Relaxed surfaces of MgSr4PdSi2 (I4/mcm)

Miller indices refer to the conventional cell with roughly a = 12.1 Å, c = 5.9 Å. A slab's termination, or an adsorbate's site, needn't be the most stable one. Unless it was free, the lattice is the bulk crystal's, which may come from another functional.

A (211) slab (6 Mg, 6 Pd, 12 Si and 24 Sr atoms), relaxed in r2SCAN:
48
Lattice="9.0614 0 0 -2.9238 12.0087 0 0 0 27.0027" pbc="T T F"
Sr 5.406 3.808 7.704
Sr 0.506 10.172 7.791
Sr 5.141 8.026 8.121
Sr 1.261 4.137 8.571
Pd -0.907 7.546 8.578
Si 3.011 1.399 8.743
Mg 5.629 0.662 8.856
Sr 6.118 11.848 9.153
Si 3.219 10.176 9.37
Si 3.981 5.61 9.794
Si 7.386 2.554 9.871
Sr 1.494 7.559 10.521
Pd -1.601 9.296 10.475
Mg 4.54 2.883 10.665
Sr 7.09 5.718 10.668
Sr 0.503 11.362 11.324
Sr 1.099 2.341 11.808
Sr 4.658 8.55 11.774
Sr 6.713 0.203 12.148
Pd -2.445 11.06 12.497
Mg 3.563 4.98 12.551
Si 0.693 5.453 12.881
Si 4.025 2.231 13.271
Sr -0.798 8.297 13.428
Sr 6.936 3.712 13.575
Si 2.113 9.777 13.732
Si 5.445 6.556 14.122
Pd 8.583 0.949 14.506
Mg 2.575 7.028 14.452
Sr -0.575 11.806 14.855
Sr 1.48 3.459 15.229
Sr 5.038 9.667 15.195
Sr 5.634 0.647 15.678
Sr -0.953 6.291 16.335
Mg 1.598 9.125 16.338
Pd 7.739 2.712 16.528
Sr 4.643 4.45 16.481
Si -1.248 9.455 17.131
Si 2.157 6.399 17.208
Si 2.918 1.833 17.632
Sr 0.02 0.161 17.849
Mg 0.509 11.346 18.146
Si 3.126 10.609 18.26
Pd 7.045 4.463 18.425
Sr 4.876 7.872 18.432
Sr 0.996 3.983 18.882
Sr 5.631 1.837 19.211
Sr 0.732 8.201 19.298

A (110) slab (8 Mg, 8 Pd, 16 Si and 32 Sr atoms), relaxed in r2SCAN with the first 32 atoms held:
64
Lattice="9.0614 0 0 -3.8984 11.2295 0 0 0 32.5204" pbc="T T F"
Mg 4.531 0 13.136
Si 1.675 0.581 13.136
Si 6.412 2.226 13.136
Mg 3.556 2.807 13.136
Mg 2.581 5.615 13.136
Si -0.275 6.196 13.136
Si 4.463 7.841 13.136
Mg 1.607 8.422 13.136
Sr 0.117 3.186 14.813
Sr 6.02 5.236 14.813
Sr -1.832 8.801 14.813
Sr 4.071 10.85 14.813
Si 3.069 4.211 15.643
Si 1.12 9.826 15.643
Sr 2.459 0.854 16.26
Sr 5.628 1.954 16.26
Sr 0.51 6.468 16.26
Sr 3.679 7.569 16.26
Pd -0.487 1.404 17.416
Pd -1.462 4.211 17.416
Pd -2.436 7.018 17.416
Pd -3.411 9.826 17.416
Sr 1.484 3.661 18.572
Sr 4.653 4.761 18.572
Sr -0.465 9.276 18.572
Sr 2.704 10.376 18.572
Si 4.043 1.404 19.189
Si 2.094 7.018 19.189
Sr 1.092 0.379 20.019
Sr 6.995 2.428 20.019
Sr -0.857 5.994 20.019
Sr 5.046 8.043 20.019
Sr 1.36 3.616 7.834
Sr -0.589 9.231 7.834
Pd -0.262 1.376 8.973
Pd -1.3 4.373 8.973
Pd -2.211 6.99 8.973
Pd -3.249 9.988 8.973
Sr 5.847 2.031 9.613
Sr 3.898 7.646 9.613
Sr 2.515 0.872 10.224
Sr 0.565 6.487 10.224
Si 3.056 4.206 10.515
Si 1.107 9.821 10.515
Sr 0.078 3.172 11.449
Sr 5.967 5.217 11.408
Sr -1.871 8.787 11.449
Sr 4.018 10.832 11.408
Mg 4.524 0.02 21.565
Mg 3.563 2.787 21.565
Mg 2.575 5.634 21.565
Mg 1.614 8.402 21.565
Si 0.724 3.396 21.797
Si 5.411 5.024 21.796
Si -1.225 9.011 21.797
Si 3.462 10.639 21.796
Sr 1.279 0.442 23.413
Sr 6.808 2.362 23.409
Sr -0.67 6.057 23.413
Sr 4.859 7.977 23.409
Si 4.043 1.403 23.971
Si 2.094 7.018 23.971
Sr 3.07 4.211 24.507
Sr 1.12 9.825 24.507
